Relaxed surfaces of Hf5Sb3 (P63/mcm)

Miller indices refer to the conventional cell with roughly a = 8.4 Å, c = 5.6 Å. A slab's termination, or an adsorbate's site, needn't be the most stable one. Unless it was free, the lattice is the bulk crystal's, which may come from another functional.

A (0001) slab (20 Hf and 12 Sb atoms), relaxed in r2SCAN with the first 14 atoms held:
32
Lattice="8.3826 0 0 -4.1913 7.2596 0 0 0 26.3602" pbc="T T F"
Sb 3.267 0 11.76
Hf 6.305 0 11.76
Hf 1.039 1.799 11.76
Sb -1.633 2.829 11.76
Sb 2.558 4.43 11.76
Hf -3.153 5.461 11.76
Hf 4.191 2.42 13.18
Hf 0 4.84 13.18
Hf 2.077 0 14.6
Sb 5.116 0 14.6
Hf -1.039 1.799 14.6
Sb 1.633 2.829 14.6
Sb -2.558 4.43 14.6
Hf 3.153 5.461 14.6
Hf 4.191 2.42 7.605
Sb 1.637 2.967 8.585
Sb -2.44 4.358 8.585
Sb 0.803 7.194 8.585
Hf 1.843 0.023 9.241
Hf 7.441 1.585 9.241
Hf 3.289 5.652 9.241
Hf 0 4.84 10.216
Hf 4.191 2.42 10.337
Hf 0 4.84 16.024
Hf 4.191 2.42 16.144
Hf 0.902 1.608 17.119
Hf -3.25 5.675 17.119
Hf 2.348 7.237 17.119
Sb 3.388 0.066 17.775
Sb 6.632 2.901 17.775
Sb 2.554 4.293 17.775
Hf 0 4.84 18.755

A (0001) slab (20 Hf and 12 Sb atoms), relaxed in r2SCAN with the first 16 atoms held:
32
Lattice="8.3826 0 0 -4.1913 7.2596 0 0 0 24.9402" pbc="T T F"
Hf 4.191 2.42 10.34
Hf 0 4.84 10.34
Sb 3.267 0 11.76
Hf 6.305 0 11.76
Hf 1.039 1.799 11.76
Sb -1.633 2.829 11.76
Sb 2.558 4.43 11.76
Hf -3.153 5.461 11.76
Hf 4.191 2.42 13.18
Hf 0 4.84 13.18
Hf 2.077 0 14.6
Sb 5.116 0 14.6
Hf -1.039 1.799 14.6
Sb 1.633 2.829 14.6
Sb -2.558 4.43 14.6
Hf 3.153 5.461 14.6
Hf 4.191 2.42 7.545
Hf 0 4.84 7.545
Sb 5.065 0 8.616
Sb 1.659 2.873 8.616
Sb -2.533 4.387 8.616
Hf 1.929 0 9.195
Hf -0.965 1.671 9.195
Hf 3.227 5.589 9.195
Hf 4.191 2.42 16.141
Hf 0 4.84 16.141
Hf 6.599 0 17.094
Hf 0.892 1.544 17.094
Hf -3.3 5.715 17.094
Sb 3.331 0 17.562
Sb -1.665 2.885 17.562
Sb 2.526 4.375 17.562

A (10-10) slab (20 Hf and 12 Sb atoms), relaxed in r2SCAN with the first 12 atoms held:
32
Lattice="5.6801 0 0 0 8.3826 0 0 0 27.9179" pbc="T T F"
Hf 4.26 3.153 12.128
Hf 1.42 5.23 12.128
Hf 0 0 12.749
Hf 2.84 0 12.749
Sb 1.42 2.558 13.158
Sb 4.26 5.825 13.158
Sb 4.26 1.633 14.76
Sb 1.42 6.749 14.76
Hf 0 4.191 15.169
Hf 2.84 4.191 15.169
Hf 1.42 1.039 15.79
Hf 4.26 7.344 15.79
Sb 1.42 2.55 7.38
Sb 4.26 5.833 7.38
Hf 0 0 8.006
Hf 2.84 0 8.006
Hf 4.26 3.21 8.681
Hf 1.42 5.173 8.681
Hf 1.42 2.121 10.32
Hf 4.26 6.261 10.32
Sb 4.26 0.927 10.351
Sb 1.42 7.456 10.351
Hf 4.26 2.07 17.597
Sb 1.42 3.265 17.567
Sb 4.26 5.118 17.567
Hf 1.42 6.312 17.597
Hf 1.42 0.981 19.237
Hf 4.26 7.401 19.237
Hf 0 4.191 19.912
Hf 2.84 4.191 19.912
Sb 4.26 1.642 20.538
Sb 1.42 6.741 20.538

A (10-12) slab (40 Hf and 24 Sb atoms), relaxed in r2SCAN with the first 28 atoms held:
64
Lattice="8.3826 0 0 0 15.5906 0 0 0 24.9961" pbc="T T F"
Hf 1.039 5.297 10.52
Hf 3.153 13.092 10.52
Hf 4.191 0.851 10.735
Hf 0 8.646 10.735
Sb 3.267 3.621 11.176
Hf 6.305 3.621 11.176
Sb 0.924 11.417 11.176
Hf 6.268 11.417 11.176
Hf 4.191 6.392 11.616
Hf 0 14.188 11.616
Hf 1.039 1.946 11.831
Hf 3.153 9.742 11.831
Sb 6.749 0.987 12.206
Sb 5.825 8.782 12.206
Sb 1.633 7.291 12.79
Sb 2.558 15.086 12.79
Hf 7.344 6.331 13.165
Hf 5.23 14.127 13.165
Hf 4.191 1.885 13.38
Hf 0 9.681 13.38
Hf 2.077 4.656 13.82
Sb 5.116 4.656 13.82
Hf 2.114 12.452 13.82
Sb 7.458 12.452 13.82
Hf 4.191 7.427 14.261
Hf 0 15.222 14.261
Hf 7.344 2.981 14.476
Hf 5.23 10.776 14.476
Sb 1.601 5.05 7.387
Sb 2.591 12.845 7.387
Sb 5.047 2.38 8.068
Hf 0.1 7.442 8.148
Sb 7.527 10.175 8.068
Hf 4.092 15.237 8.148
Hf 7.588 3.887 8.527
Hf 4.986 11.682 8.527
Hf 2.051 2.574 8.776
Hf 2.14 10.37 8.776
Hf 4.215 5.102 8.917
Hf 8.359 12.897 8.917
Hf 7.331 1.058 9.385
Sb 2.651 7.628 9.39
Hf 5.243 8.853 9.385
Sb 1.54 15.423 9.39
Sb 6.675 6.268 9.97
Sb 5.899 14.064 9.97
Sb 1.708 2.009 15.026
Sb 2.484 9.805 15.026
Sb 5.732 0.65 15.606
Hf 1.052 7.22 15.611
Sb 6.842 8.445 15.606
Hf 3.139 15.015 15.611
Hf 4.167 3.176 16.079
Hf 0.024 10.971 16.079
Hf 6.331 5.703 16.22
Hf 6.243 13.499 16.22
Hf 0.795 4.391 16.469
Hf 3.397 12.186 16.469
Hf 8.283 0.836 16.848
Hf 4.291 8.631 16.848
Sb 3.336 5.898 16.928
Sb 0.855 13.693 16.928
Sb 6.782 3.228 17.609
Sb 5.792 11.023 17.609

A (11-22) slab (50 Hf and 30 Sb atoms), relaxed in r2SCAN with the first 22 atoms held:
80
Lattice="10.1258 0 0 0 14.5191 0 0 0 25.7185" pbc="T T F"
Hf 1.373 5.461 11.101
Hf 1.373 9.058 11.101
Sb 6.341 7.26 11.165
Sb 9.874 0 12.202
Hf 4.716 1.799 12.266
Hf 4.716 12.72 12.266
Sb 9.287 4.43 12.6
Sb 9.287 10.089 12.6
Hf 8.919 7.26 12.849
Hf 1.31 2.42 12.859
Hf 6.373 4.84 12.859
Hf 3.826 7.26 12.87
Hf 6.373 9.679 12.859
Hf 1.31 12.099 12.859
Sb 3.458 4.43 13.119
Sb 3.458 10.089 13.119
Sb 2.872 0 13.516
Hf 8.029 1.799 13.452
Hf 8.029 12.72 13.452
Hf 1.246 5.461 14.617
Sb 6.404 7.26 14.553
Hf 1.246 9.058 14.617
Sb 6.488 0 7.461
Sb 6.03 4.461 7.66
Sb 6.03 10.058 7.66
Hf 1.726 1.88 7.934
Hf 1.726 12.639 7.934
Hf 8.094 2.416 8.149
Sb 0.144 4.42 8.053
Sb 0.144 10.099 8.053
Hf 8.094 12.103 8.149
Hf 3.116 4.622 8.156
Hf 3.116 9.897 8.156
Hf 5.833 7.26 8.414
Sb 9.762 0 8.451
Hf 4.778 1.876 8.855
Hf 0.312 7.26 8.914
Hf 4.778 12.643 8.855
Sb 3.136 7.26 9.516
Hf 8.147 5.403 9.89
Hf 8.147 9.116 9.89
Hf 2.259 0 10.372
Hf 9.833 2.368 10.425
Sb 2.637 2.891 10.402
Hf 4.78 4.881 10.449
Hf 4.78 9.638 10.449
Sb 2.637 11.628 10.402
Hf 9.833 12.151 10.425
Hf 7.418 0 10.463
Sb 6.926 2.818 10.766
Sb 6.926 11.701 10.766
Sb 5.819 2.818 14.952
Sb 5.819 11.701 14.952
Hf 0.361 0 15.346
Hf 5.327 0 15.255
Hf 2.912 2.368 15.293
Sb 10.108 2.891 15.316
Hf 7.965 4.881 15.27
Hf 7.965 9.638 15.27
Sb 10.108 11.628 15.316
Hf 2.912 12.151 15.293
Hf 4.598 5.403 15.828
Hf 4.598 9.116 15.828
Sb 9.609 7.26 16.202
Hf 2.308 7.26 16.805
Hf 7.967 1.876 16.863
Hf 7.967 12.643 16.863
Sb 2.983 0 17.267
Hf 6.912 7.26 17.304
Hf 4.652 2.416 17.57
Hf 9.629 4.622 17.563
Hf 9.629 9.897 17.563
Hf 4.652 12.103 17.57
Sb 2.475 4.42 17.666
Sb 2.475 10.099 17.666
Hf 0.893 1.88 17.784
Hf 0.893 12.639 17.784
Sb 6.715 4.461 18.059
Sb 6.715 10.058 18.059
Sb 6.257 0 18.258

A (11-20) slab (30 Hf and 18 Sb atoms), relaxed in r2SCAN with the first 18 atoms held:
48
Lattice="5.6801 0 0 0 14.5191 0 0 0 27.5369" pbc="T T F"
Hf 1.42 0 11.654
Hf 4.26 7.26 11.691
Sb 4.26 4.43 12.135
Sb 4.26 10.089 12.135
Hf 1.42 5.461 12.73
Hf 1.42 9.058 12.73
Sb 4.26 0 12.844
Hf 0 2.42 13.768
Hf 2.84 2.42 13.768
Hf 0 12.099 13.768
Hf 2.84 12.099 13.768
Sb 1.42 0 14.693
Hf 4.26 5.461 14.807
Hf 4.26 9.058 14.807
Sb 1.42 4.43 15.402
Sb 1.42 10.089 15.402
Hf 1.42 7.26 15.846
Hf 4.26 0 15.883
Sb 4.26 2.806 7.899
Sb 4.26 11.713 7.899
Hf 4.26 0 8.411
Sb 4.26 7.26 8.526
Hf 1.42 1.545 8.714
Hf 1.42 12.974 8.714
Hf 2.862 4.84 9.58
Hf 5.658 4.84 9.58
Hf 2.862 9.679 9.58
Hf 5.658 9.679 9.58
Sb 1.42 7.26 10.418
Hf 4.26 1.898 10.754
Hf 4.26 12.621 10.754
Sb 1.42 2.867 11.208
Sb 1.42 11.652 11.208
Sb 4.26 2.867 16.328
Sb 4.26 11.652 16.328
Hf 1.42 1.898 16.783
Hf 1.42 12.621 16.783
Sb 4.26 7.26 17.119
Hf 0.022 4.84 17.957
Hf 2.818 4.84 17.957
Hf 0.022 9.679 17.957
Hf 2.818 9.679 17.957
Hf 4.26 1.545 18.823
Hf 4.26 12.974 18.823
Sb 1.42 7.26 19.011
Hf 1.42 0 19.126
Sb 1.42 2.806 19.637
Sb 1.42 11.713 19.637

A (10-11) slab (30 Hf and 18 Sb atoms), relaxed in r2SCAN with the first 18 atoms held:
48
Lattice="8.3826 0 0 4.1913 9.2176 0 0 0 28.4007" pbc="T T F"
Hf 5.23 1.825 11.973
Hf 7.344 6.459 11.954
Sb 10.016 5.647 12.589
Hf 8.383 3.189 12.709
Hf 2.114 0.408 13.082
Sb 7.458 0.408 13.082
Hf 4.191 6.845 13.455
Sb 5.825 4.386 13.575
Hf 3.153 3.575 14.21
Hf 9.421 8.209 14.19
Sb 6.749 7.397 14.825
Hf 8.383 4.939 14.946
Hf 6.268 2.158 15.319
Sb 9.307 2.158 15.319
Hf 4.191 8.595 15.692
Sb 10.94 6.136 15.812
Hf 3.153 0.741 16.427
Hf 5.23 5.325 16.447
Sb 1.705 1.958 8.054
Sb 3.405 5.973 8.283
Hf 9.126 7.31 8.306
Hf 4.377 8.758 8.329
Sb 5.9 0.806 8.891
Hf 4.119 3.168 8.995
Hf 6.36 6.3 8.954
Hf 9.475 4.744 9.772
Hf 7.426 9.213 10.011
Sb 6.773 3.819 10.21
Hf 8.413 1.407 10.476
Hf 10.512 7.826 10.84
Sb 5.076 7.906 10.953
Hf 4.231 5.076 11.182
Sb 2.566 2.667 11.391
Sb 10.008 9.116 17.009
Hf 8.343 6.707 17.219
Sb 7.498 3.878 17.447
Hf 2.061 3.957 17.56
Hf 8.353 1.159 17.925
Sb 5.801 7.965 18.191
Hf 5.148 2.571 18.389
Hf 11.481 7.04 18.628
Hf 6.214 5.484 19.447
Hf 8.455 8.616 19.406
Sb 2.482 1.76 19.51
Hf 8.197 3.026 20.071
Hf 3.448 4.474 20.095
Sb 9.169 5.811 20.118
Sb 6.678 0.608 20.346

A (21-30) slab (40 Hf and 24 Sb atoms), relaxed in r2SCAN with the first 28 atoms held:
64
Lattice="5.6801 0 0 0 22.1783 0 0 0 27.5089" pbc="T T F"
Hf 0 6.337 11.468
Hf 2.84 6.337 11.468
Hf 1.42 16.234 11.678
Hf 1.42 21.8 11.703
Sb 1.42 13.372 11.777
Sb 1.42 8.888 11.918
Sb 4.26 16.459 12.847
Sb 4.26 11.974 12.988
Hf 4.26 3.547 13.062
Hf 4.26 9.112 13.087
Hf 0 19.01 13.297
Hf 2.84 19.01 13.297
Sb 1.42 4.671 13.452
Hf 4.26 0.014 13.742
Hf 1.42 11.075 13.767
Sb 4.26 6.418 14.057
Hf 0 14.257 14.212
Hf 2.84 14.257 14.212
Hf 1.42 1.977 14.422
Hf 1.42 7.542 14.446
Sb 1.42 21.293 14.521
Sb 1.42 16.808 14.662
Sb 4.26 2.202 15.59
Sb 4.26 19.895 15.732
Hf 4.26 11.468 15.806
Hf 4.26 17.033 15.831
Hf 0 4.752 16.041
Hf 2.84 4.752 16.041
Sb 4.26 18.321 7.426
Sb 4.26 12.765 8.506
Hf 4.26 15.672 8.492
Hf 1.42 16.969 8.627
Hf 2.859 20.588 8.766
Hf 5.662 20.588 8.766
Sb 1.42 0.966 9.015
Hf 1.42 13.919 9.014
Sb 4.26 8.515 10.009
Hf 4.26 1.161 10.138
Sb 4.26 4.02 10.162
Hf 4.26 17.958 10.432
Hf 2.852 11.109 10.555
Hf 5.669 11.109 10.555
Sb 1.42 18.957 10.698
Hf 4.26 14.212 11.129
Hf 1.42 2.861 11.261
Sb 4.26 20.763 11.32
Hf 4.26 8.228 16.248
Sb 1.42 12.505 16.189
Hf 1.42 19.055 16.379
Sb 4.26 14.31 16.811
Hf 0.011 22.159 16.954
Hf 2.829 22.159 16.954
Hf 1.42 15.309 17.077
Sb 1.42 7.07 17.347
Hf 1.42 9.928 17.371
Sb 1.42 2.574 17.5
Sb 4.26 10.123 18.494
Hf 4.26 19.348 18.495
Hf 0.019 12.679 18.743
Hf 2.821 12.679 18.743
Hf 4.26 16.298 18.882
Hf 1.42 17.595 19.017
Sb 1.42 20.502 19.003
Sb 1.42 14.947 20.083
